Relaxed structures: I41/a SrWO4(001) on C2/c Y2MoO6(100)

2 cells of SrWO4(001) on 1 of Y2MoO6(100), with [100] along [001]; the film is strained by +1.6% and −1.3% in the plane and +0.1% along its normal. The learned potential PET-MAD placed the film on the substrate, for up to three pairs of terminations. DFT then relaxed up to 6 Å on each side of the interface, with the rest of the substrate held and the rest of the film rigid, and the same atoms of each slab alone.

The interface (12 Mo, 128 O, 14 Sr, 14 W and 24 Y atoms), relaxed in r2SCAN+rVV10:
192
Lattice="5.3349 0 0 0 10.9804 0 0 0 57.6" pbc="T T F"
O 3.603 5.005 7.201
O 0.936 5.978 7.204
O 0.017 2.882 7.3
O 2.686 8.1 7.3
Mo 4.388 4.005 8.315
Mo 1.724 6.979 8.314
Y 1.41 1.5 8.492
Y 4.078 9.481 8.492
O 3.019 3.053 9.109
O 0.352 7.928 9.109
O 2.925 0.168 9.319
O 0.258 10.813 9.313
O 5.158 5.09 9.58
O 2.49 5.893 9.582
O 0.397 2.539 9.938
O 3.063 8.442 9.938
Y 1.598 4.097 10.847
Y 4.266 6.885 10.845
Y 4.227 1.208 10.89
Y 1.561 9.774 10.888
O 2.837 2.594 11.992
O 0.168 8.388 11.991
O 3.375 5.149 12.118
O 0.707 5.832 12.117
O 0.273 0.193 12.271
O 2.94 10.788 12.272
O 0.076 3.07 12.516
O 2.744 7.911 12.516
Mo 4.012 3.936 13.269
Mo 1.344 7.044 13.269
Y 1.73 1.275 13.493
Y 4.397 9.706 13.493
O 2.785 3.242 14.429
O 0.117 7.738 14.429
O 4.827 4.932 14.527
O 2.159 6.049 14.527
O 3.52 0.559 14.977
O 0.852 10.422 14.977
O 0.227 2.248 15.075
O 2.895 8.732 15.075
Y 1.282 4.216 16.012
Y 3.95 6.765 16.012
Mo 4.335 1.554 16.235
Mo 1.667 9.427 16.235
O 2.936 2.421 16.989
O 0.268 8.56 16.989
O 2.734 5.289 17.205
O 0.066 5.691 17.205
O 4.976 0.342 17.386
O 2.309 10.639 17.386
O 0.18 2.897 17.494
O 2.848 8.083 17.494
Y 1.448 1.484 18.624
Y 4.116 4.308 18.624
Y 1.448 6.672 18.624
Y 4.116 9.496 18.624
O 2.717 2.897 19.754
O 0.049 8.083 19.754
O 3.255 0.342 19.862
O 0.588 10.639 19.862
O 0.163 5.289 20.043
O 2.831 5.691 20.043
O 5.296 2.421 20.259
O 2.629 8.56 20.259
Mo 3.897 1.554 21.012
Mo 1.23 9.427 21.012
Y 1.615 4.216 21.236
Y 4.282 6.765 21.236
O 2.67 2.248 22.173
O 0.002 8.732 22.173
O 4.712 0.559 22.271
O 2.045 10.422 22.271
O 3.405 4.932 22.721
O 0.738 6.049 22.721
O 0.113 3.242 22.819
O 2.78 7.738 22.819
Y 1.167 1.275 23.756
Y 3.835 9.706 23.756
Mo 4.22 3.936 23.979
Mo 1.553 7.044 23.979
O 0.164 7.91 24.723
O 2.852 3.054 24.757
O 2.608 0.182 24.924
O 5.273 10.805 24.922
O 4.86 5.157 25.12
O 2.197 5.834 25.141
O 2.749 8.369 25.21
O 0.094 2.618 25.304
Y 3.969 1.164 26.297
Y 1.333 9.773 26.328
Y 1.311 4.137 26.43
Y 3.977 6.921 26.423
O 5.214 8.437 27.409
O 2.56 2.644 27.517
O 0.017 0.19 27.689
O 3.269 4.971 27.7
O 0.528 5.93 27.658
O 2.637 10.857 27.755
O 2.507 8.123 27.88
O 0.122 3.294 28.289
Mo 1.17 7.212 28.748
Mo 3.729 3.542 28.803
Y 4.128 9.71 28.829
Y 1.367 1.305 28.931
O 3.698 1.775 29.462
O 2.204 6.511 29.92
O 5.32 7.964 29.904
O 3.087 4.143 30.372
O 0.214 10.667 30.568
O 0.23 4.805 30.749
O 2.695 9.236 30.657
O 1.494 2.231 31.012
Sr 3.979 6.726 31.652
W 1.32 9.731 31.686
Sr 4.003 1.514 31.831
W 1.322 3.928 31.785
O 0.568 8.389 32.573
O 2.164 5.277 32.679
O 2.062 10.939 32.743
O 0.166 3.241 33.013
O 2.953 2.907 33.527
O 3.186 8.369 33.554
O 4.756 10.897 33.584
O 4.647 5.628 33.773
W 3.895 4.171 34.494
Sr 1.31 6.858 34.59
W 3.937 9.631 34.568
Sr 1.222 1.458 34.669
O 2.63 4.854 35.549
O 5.035 3.384 35.617
O 5.186 8.851 35.564
O 2.675 10.394 35.571
O 5.18 0.637 36.585
O 2.643 2.146 36.585
O 5.18 6.127 36.585
O 2.643 7.636 36.585
W 3.912 1.391 37.59
Sr 1.244 4.135 37.575
W 3.912 6.881 37.59
Sr 1.244 9.625 37.575
O 3.128 0.127 38.579
O 4.7 2.648 38.585
O 3.128 5.618 38.579
O 4.7 8.139 38.585
O 0.459 0.127 39.531
O 2.033 2.647 39.526
O 0.459 5.617 39.531
O 2.033 8.137 39.526
W 1.244 1.39 40.521
Sr 3.912 4.135 40.536
W 1.244 6.88 40.521
Sr 3.912 9.626 40.536
O 2.511 0.635 41.527
O 5.311 2.147 41.526
O 2.511 6.125 41.527
O 5.311 7.637 41.526
O 2.513 3.382 42.51
O 5.31 4.891 42.51
O 2.513 8.872 42.51
O 5.31 10.381 42.51
Sr 3.911 1.39 43.5
W 1.244 4.136 43.515
Sr 3.911 6.88 43.5
W 1.244 9.627 43.515
O 0.46 2.872 44.504
O 2.033 5.394 44.51
O 0.46 8.363 44.504
O 2.033 10.884 44.51
O 3.133 2.861 45.477
O 4.693 5.409 45.476
O 3.133 8.352 45.477
O 4.693 10.899 45.476
Sr 1.244 1.391 46.48
W 3.912 4.136 46.455
Sr 1.244 6.881 46.48
W 3.912 9.626 46.455
O 5.171 3.335 47.434
O 2.656 4.942 47.436
O 5.171 8.825 47.434
O 2.656 10.433 47.436
O 2.627 2.26 48.441
O 2.627 7.75 48.441
O 5.205 0.53 48.453
O 5.205 6.02 48.453
W 3.912 1.396 49.372
Sr 1.247 4.138 49.397
W 3.912 6.886 49.372
Sr 1.247 9.628 49.397
O 3.065 0.207 50.364
O 4.752 2.592 50.363
O 3.065 5.698 50.364
O 4.752 8.082 50.363

The strained slab of I41/a SrWO4(001) alone (56 O, 14 Sr and 14 W atoms), relaxed in r2SCAN+rVV10:
84
Lattice="5.3349 0 0 0 10.9804 0 0 0 33.6" pbc="T T F"
O 2.383 3.273 6.997
O 0.078 4.989 6.997
O 2.383 8.764 6.997
O 0.079 10.48 6.997
Sr 3.902 1.389 7.936
Sr 3.902 6.88 7.936
W 1.232 4.134 8.018
W 1.233 9.624 8.018
O 0.344 2.843 8.931
O 2.123 5.428 8.924
O 0.344 8.333 8.931
O 2.124 10.918 8.925
O 3.073 2.856 9.862
O 4.732 5.412 9.863
O 3.073 8.346 9.862
O 4.732 10.902 9.863
W 3.904 4.132 10.813
W 3.904 9.622 10.812
Sr 1.237 1.387 10.866
Sr 1.236 6.877 10.866
O 5.14 3.358 11.836
O 2.667 4.904 11.834
O 5.14 8.848 11.836
O 2.667 10.394 11.834
O 5.173 0.631 12.838
O 2.636 2.14 12.838
O 5.173 6.121 12.838
O 2.636 7.63 12.838
W 3.905 1.385 13.843
Sr 1.237 4.129 13.828
W 3.905 6.875 13.843
Sr 1.237 9.619 13.828
O 3.121 0.121 14.833
O 4.693 2.642 14.838
O 3.121 5.612 14.833
O 4.693 8.133 14.838
O 0.453 0.121 15.784
O 2.026 2.641 15.779
O 0.453 5.611 15.784
O 2.026 8.131 15.779
W 1.237 1.384 16.774
Sr 3.905 4.129 16.789
W 1.237 6.875 16.774
Sr 3.905 9.62 16.789
O 2.504 0.629 17.78
O 5.304 2.141 17.779
O 2.504 6.119 17.78
O 5.304 7.631 17.779
O 2.506 3.376 18.763
O 5.304 4.885 18.763
O 2.506 8.866 18.763
O 5.304 10.375 18.763
Sr 3.904 1.384 19.753
W 1.238 4.13 19.768
Sr 3.904 6.874 19.753
W 1.238 9.62 19.768
O 0.454 2.866 20.758
O 2.026 5.388 20.763
O 0.454 8.357 20.758
O 2.026 10.878 20.763
O 3.127 2.855 21.73
O 4.686 5.403 21.729
O 3.127 8.346 21.73
O 4.686 10.893 21.729
Sr 1.238 1.385 22.734
W 3.905 4.13 22.708
Sr 1.238 6.875 22.734
W 3.905 9.62 22.708
O 5.165 3.329 23.687
O 2.649 4.936 23.69
O 5.165 8.819 23.687
O 2.649 10.427 23.69
O 5.198 0.524 24.707
O 2.621 2.254 24.694
O 5.198 6.014 24.707
O 2.621 7.744 24.694
W 3.906 1.39 25.625
W 3.906 6.88 25.625
Sr 1.24 4.132 25.651
Sr 1.24 9.622 25.651
O 3.058 0.201 26.617
O 4.745 2.586 26.616
O 3.058 5.692 26.617
O 4.745 8.076 26.616
